Relaxed crystal structures

LiHg2 (I4/mmm), relaxed in r2SCAN:
{"group": "I4/mmm", "cell": {"a": 3.591, "c": 9.477}, "sites": [["Li", "2a", 0, 0, 0], ["Hg", "4e", 0, 0, 0.3417]]}

HgCd2 (I4/mmm), relaxed in PBEsol:
{"group": "I4/mmm", "cell": {"a": 3.891, "c": 8.616}, "sites": [["Hg", "2a", 0, 0, 0], ["Cd", "4e", 0, 0, 0.3339]]}
